Relaxed crystal structures

RbHClF (Ima2), relaxed in r2SCAN:
{"group": "Ima2", "cell": {"a": 7.942, "b": 6.638, "c": 6.634}, "sites": [["Rb", "4a", 0, 0, 0], ["H", "4b", 0.25, 0.0543, 0.425], ["Cl", "4b", 0.25, 0.6262, 0.1249], ["F", "4b", 0.25, 0.1572, 0.3143]]}

HF (Cmc21), relaxed in r2SCAN:
{"group": "Cmc2_1", "cell": {"a": 3.246, "b": 5.169, "c": 4.119}, "sites": [["F", "4a", 0, 0.1243, 0], ["H", "4a", 0, 0.0258, 0.2034]]}

RbHClF (R3m), relaxed in r2SCAN:
{"group": "R3m", "cell": {"a": 4.835, "c": 16.118}, "sites": [["Rb", "3a", 0, 0, 0], ["F", "3a", 0, 0, 0.3911], ["H", "3a", 0, 0, 0.4537], ["Cl", "3a", 0, 0, 0.5628]]}

RbHClF (Cm), relaxed in r2SCAN:
{"group": "Cm", "cell": {"a": 8.386, "b": 4.779, "c": 4.799, "beta": 102.6}, "sites": [["Rb", "2a", 0, 0, 0], ["F", "2a", 0.3402, 0, 0.1619], ["H", "2a", 0.4316, 0, 0.3349], ["Cl", "2a", 0.6175, 0, 0.599]]}

RbHClF (Pmn21), relaxed in r2SCAN:
{"group": "Pmn2_1", "cell": {"a": 4.787, "b": 4.867, "c": 8.051}, "sites": [["Rb", "2a", 0, 0.3572, 0], ["F", "2a", 0, 0.4137, 0.3466], ["H", "2a", 0, 0.2749, 0.4386], ["Cl", "2a", 0, 0.0729, 0.6225]]}

RbH (P63/mmc), relaxed in r2SCAN:
{"group": "P6_3/mmc", "cell": {"a": 5.048, "c": 5.984}, "sites": [["Rb", "2c", "1/3", "2/3", 0.25], ["H", "2d", "1/3", "2/3", 0.75]]}

RbCl (F-43m), relaxed in PBEsol:
{"group": "F-43m", "cell": {"a": 7.284}, "sites": [["Rb", "4a", 0, 0, 0], ["Cl", "4c", 0.25, 0.25, 0.25]]}

RbHClF (Pmc21), relaxed in r2SCAN:
{"group": "Pmc2_1", "cell": {"a": 4.005, "b": 6.281, "c": 6.784}, "sites": [["Rb", "2a", 0, 0.777, 0], ["F", "2b", 0.5, 0.8987, 0.3203], ["H", "2b", 0.5, 0.7892, 0.4302], ["Cl", "2b", 0.5, 0.6191, 0.6355]]}

RbHClF (Cm), relaxed in r2SCAN:
{"group": "Cm", "cell": {"a": 8.463, "b": 4.897, "c": 6.364, "beta": 130.54}, "sites": [["Rb", "2a", 0, 0, 0], ["F", "2a", 0.2598, 0, 0.8067], ["H", "2a", 0.1107, 0, 0.6351], ["Cl", "2a", 0.8349, 0, 0.3516]]}

RbHClF (Cm), relaxed in PBEsol:
{"group": "Cm", "cell": {"a": 8.435, "b": 4.843, "c": 6.33, "beta": 130.75}, "sites": [["Rb", "2a", 0, 0, 0], ["F", "2a", 0.2596, 0, 0.8067], ["H", "2a", 0.1065, 0, 0.6308], ["Cl", "2a", 0.8353, 0, 0.3491]]}

RbH3ClF3 (R3), relaxed in r2SCAN:
{"group": "R3", "cell": {"a": 7.415, "c": 9.561}, "sites": [["Rb", "3a", 0, 0, 0], ["Cl", "3a", 0, 0, 0.3554], ["F", "9b", 0.3341, -0.0543, 0.458], ["H", "9b", 0.2156, -0.0437, 0.4259]]}

RbHClF (Pmn21), relaxed in r2SCAN:
{"group": "Pmn2_1", "cell": {"a": 4.689, "b": 8.099, "c": 4.785}, "sites": [["Rb", "2a", 0, 0.739, 0], ["F", "2a", 0, 0.0445, 0.6926], ["H", "2a", 0, 0.1378, 0.8271], ["Cl", "2a", 0, 0.329, 0.0222]]}
